Relaxed point defects in Ca2Ge7O16 (P-4b2)

Each is one defect in a periodic cell, named by the atoms that it adds and removes. Nearby atoms may have rearranged, and its site needn't be the most stable one. Unless it was free, the lattice is the bulk crystal's, which may come from another functional.

Zn in place of one Ge atom (Ca8Ge27O64Zn, charge +4), loosely relaxed in r2SCAN:
100
Lattice="0 0 9.3027 11.3725 0 0 0 11.3725 0" pbc="T T T"
O 8.346 0.343 0.895
O 2.449 5.314 0.95
O 8.896 6.08 0.968
O 9.477 8.823 1.039
O 7.66 3.034 1.114
O 0.009 4.304 1.096
O 0.037 7.046 1.075
O 3.685 8.412 1.108
O 5.719 9.992 1.132
O 3.334 11.142 1.112
O 5.778 1.321 1.188
O 0.834 9.851 1.401
O 6.389 7.213 1.533
O 2.007 2.284 1.576
O 4.842 4.042 1.61
O 1.027 1.766 2.142
Ge 11.367 5.693 2.211
Ge 10.708 9.325 2.193
Ge 6.426 3.582 2.276
Ge 7.824 6.487 2.315
Ge 4.891 7.798 2.272
Ge 2.198 10.531 2.296
Ge 5.606 11.313 2.28
Ge 3.442 4.912 2.366
Ge 8.662 0.461 2.585
O 7.326 4.93 3.069
O 3.956 6.463 3.072
O 10.112 10.899 3.054
O 1.476 0.707 3.174
O 7.126 11.251 3.337
O 1.316 5.521 3.38
O 10.044 5.813 3.371
O 2.887 3.605 3.474
O 8.372 7.713 3.484
O 11.146 8.28 3.525
O 4.427 0.028 3.566
O 8.813 1.891 3.641
O 6.08 2.461 3.62
O 0.157 2.918 3.647
O 5.317 8.885 3.605
O 2.612 9.492 3.637
Zn 10.956 1.104 4.292
Ca 9.258 4.064 4.48
Ge 9.897 7.329 4.541
Ca 1.984 7.431 4.51
Ge 1.4 4.037 4.595
Ca 3.874 1.938 4.733
Ge 4.135 9.874 4.695
Ge 7.228 1.655 4.801
Ca 7.406 9.296 4.768
O 8.199 0.314 5.619
O 2.452 5.242 5.579
O 8.921 6.104 5.628
O 9.477 8.809 5.622
O 1.852 2.562 5.693
O 11.259 4.301 5.721
O 0.035 7.069 5.67
O 3.702 8.365 5.737
O 3.215 11.135 5.729
O 7.648 3.131 5.797
O 5.64 10.061 5.839
O 5.74 1.386 5.872
O 10.661 1.355 6.229
O 4.859 4.052 6.228
O 6.461 7.305 6.169
O 0.724 9.995 6.186
Ge 11.267 5.733 6.797
Ge 4.909 7.791 6.914
Ge 10.624 9.293 6.891
Ge 5.696 0.014 6.989
Ge 0.78 2.067 7.01
Ge 6.416 3.65 6.989
Ge 3.468 4.903 6.988
Ge 7.858 6.504 6.992
Ge 9.118 0.683 7.102
Ge 2.142 10.661 7.054
O 4.017 6.437 7.702
O 7.287 5.001 7.765
O 9.689 10.539 7.793
O 1.676 0.804 7.882
O 1.289 5.709 7.93
O 7.126 0.095 8.049
O 10.022 5.767 8.044
O 4.42 0.019 8.192
O 8.738 2.02 8.198
O 2.887 3.697 8.207
O 8.404 7.723 8.157
O 11.124 8.197 8.178
O 5.387 8.851 8.245
O 2.685 9.48 8.249
O 5.999 2.555 8.309
O 0.243 3.136 8.297
Ge 1.371 4.337 9.122
Ca 9.382 3.965 9.211
Ge 9.889 7.291 9.242
Ca 1.921 7.561 9.167
Ca 7.599 9.532 9.216
Ge 7.245 1.585 9.295
Ca 3.905 1.934 9.299
Ge 4.208 9.841 9.281

Zn in place of one Ge atom (Ca8Ge27O64Zn, charge +3, atomic moments summing to 0.9 μB), loosely relaxed in r2SCAN:
100
Lattice="0 0 9.3027 11.3725 0 0 0 11.3725 0" pbc="T T T"
Ge 4.156 9.853 0.024
Ca 3.809 1.904 0.102
O 8.367 0.352 0.945
O 8.894 6.1 0.942
O 11.242 4.478 0.999
O 2.428 5.367 0.969
O 9.46 8.828 1.015
O 7.65 3.037 1.082
O 0.014 7.158 1.126
O 3.718 8.363 1.074
O 5.705 9.975 1.15
O 5.773 1.306 1.191
O 3.299 11.118 1.166
O 1.812 2.762 1.299
O 4.869 4.049 1.541
O 6.414 7.227 1.513
O 0.873 9.828 1.456
O 0.761 2.276 2.117
Ge 11.365 5.754 2.211
Ge 10.741 9.24 2.154
Ge 6.426 3.564 2.261
Ge 3.495 4.927 2.322
Ge 7.832 6.491 2.307
Ge 4.915 7.811 2.27
Ge 5.652 11.3 2.292
Ge 2.172 10.587 2.441
Ge 8.73 0.467 2.642
O 7.334 4.922 3.041
O 4.023 6.454 3.063
O 10.074 10.756 3.12
O 0.382 3.048 3.158
O 1.325 5.586 3.374
O 10.043 5.796 3.373
O 7.152 11.254 3.354
O 1.569 0.484 3.495
O 8.396 7.714 3.475
O 8.691 1.949 3.61
O 5.999 2.469 3.603
O 3.036 3.729 3.564
O 11.161 8.269 3.564
O 5.406 8.832 3.633
O 2.762 9.327 3.563
O 4.471 11.325 3.574
Ca 9.233 4.028 4.477
Ca 2.01 7.438 4.537
Zn 0.096 0.043 4.605
Ca 3.743 1.814 4.616
Ge 1.555 4.164 4.589
Ge 9.905 7.3 4.555
Ge 4.176 9.796 4.691
Ge 7.166 1.654 4.773
Ca 7.423 9.304 4.776
O 8.145 0.326 5.63
O 1.801 2.601 5.587
O 11.299 4.318 5.593
O 8.88 6.09 5.587
O 9.489 8.805 5.619
O 2.443 5.346 5.684
O 0.037 7.055 5.706
O 3.214 11.061 5.712
O 7.589 3.131 5.782
O 3.738 8.317 5.769
O 5.663 1.388 5.85
O 5.653 10.063 5.858
O 10.686 1.287 6.123
O 6.461 7.283 6.231
O 0.663 10.099 6.159
O 4.851 4.147 6.287
Ge 11.341 5.671 6.798
Ge 0.732 2.118 6.924
Ge 10.591 9.287 6.916
Ge 5.641 0.034 7.001
Ge 9.148 0.712 7.04
Ge 6.386 3.644 7.005
Ge 7.888 6.482 7.001
Ge 4.918 7.778 6.979
Ge 3.449 4.932 7.089
Ge 2.174 10.7 7.077
O 1.661 0.869 7.803
O 7.33 4.97 7.774
O 4.001 6.465 7.812
O 9.656 10.556 7.77
O 1.289 5.644 7.999
O 10.008 5.806 7.969
O 7.053 0.085 8.09
O 8.423 7.751 8.127
O 4.331 0.022 8.185
O 8.734 1.999 8.174
O 0.17 3.198 8.191
O 2.872 3.665 8.233
O 11.153 8.233 8.194
O 5.98 2.536 8.315
O 5.363 8.9 8.263
O 2.624 9.48 8.257
Ca 9.315 4.003 9.14
Ge 1.363 4.222 9.235
Ge 9.887 7.308 9.223
Ca 1.941 7.526 9.192
Ca 7.573 9.533 9.224
Ge 7.241 1.563 9.299
